Relaxed crystal structures

Mg2NiO3 (Immm), relaxed in r2SCAN+U:
{"group": "Immm", "cell": {"a": 2.972, "b": 8.881, "c": 4.201}, "sites": [["Ni", "2a", 0, 0, 0], ["Mg", "4g", 0, 0.3348, 0], ["O", "2c", 0.5, 0.5, 0], ["O", "4h", 0, 0.3318, 0.5]]}

NiAlBO4 (Imma), relaxed in r2SCAN+U:
{"group": "Imma", "cell": {"a": 5.5, "b": 5.249, "c": 7.607}, "sites": [["B", "4e", 0, 0.25, 0.6142], ["Ni", "4a", 0, 0, 0], ["Al", "4c", 0.25, 0.25, 0.25], ["O", "8h", 0, -0.0042, 0.2617], ["O", "8i", 0.2787, 0.25, -0.0034]]}

Mg3NiO4 (C2/c), relaxed in r2SCAN+U:
{"group": "C2/c", "cell": {"a": 10.268, "b": 5.936, "c": 5.146, "beta": 109.5}, "sites": [["Ni", "4e", 0, 0.1258, 0.25], ["Mg", "4e", 0, 0.6264, 0.25], ["Mg", "8f", 0.2488, 0.1249, 0.7459], ["O", "8f", 0.126, 0.1261, -0.0004], ["O", "8f", 0.126, 0.6231, 0.0021]]}

Mg2NiO3 (P3112), relaxed in r2SCAN+U:
{"group": "P3_112", "cell": {"a": 5.136, "c": 7.279}, "sites": [["Ni", "3a", 0.1099, 0.8901, "1/3"], ["Mg", "3a", 0.4444, 0.5556, "1/3"], ["Mg", "3a", 0.7792, 0.2208, "1/3"], ["O", "3b", 0.1126, 0.8874, "5/6"], ["O", "3b", 0.4444, 0.5556, "5/6"], ["O", "3b", 0.7762, 0.2238, "5/6"]]}

LiNiAlO3 (P3112), relaxed in r2SCAN+U:
{"group": "P3_112", "cell": {"a": 4.977, "c": 6.928}, "sites": [["Ni", "3a", 0.1097, 0.8903, "1/3"], ["Al", "3a", 0.4481, 0.5519, "1/3"], ["Li", "3a", 0.7775, 0.2225, "1/3"], ["O", "3b", 0.1278, 0.8722, "5/6"], ["O", "3b", 0.4218, 0.5782, "5/6"], ["O", "3b", 0.7779, 0.2221, "5/6"]]}
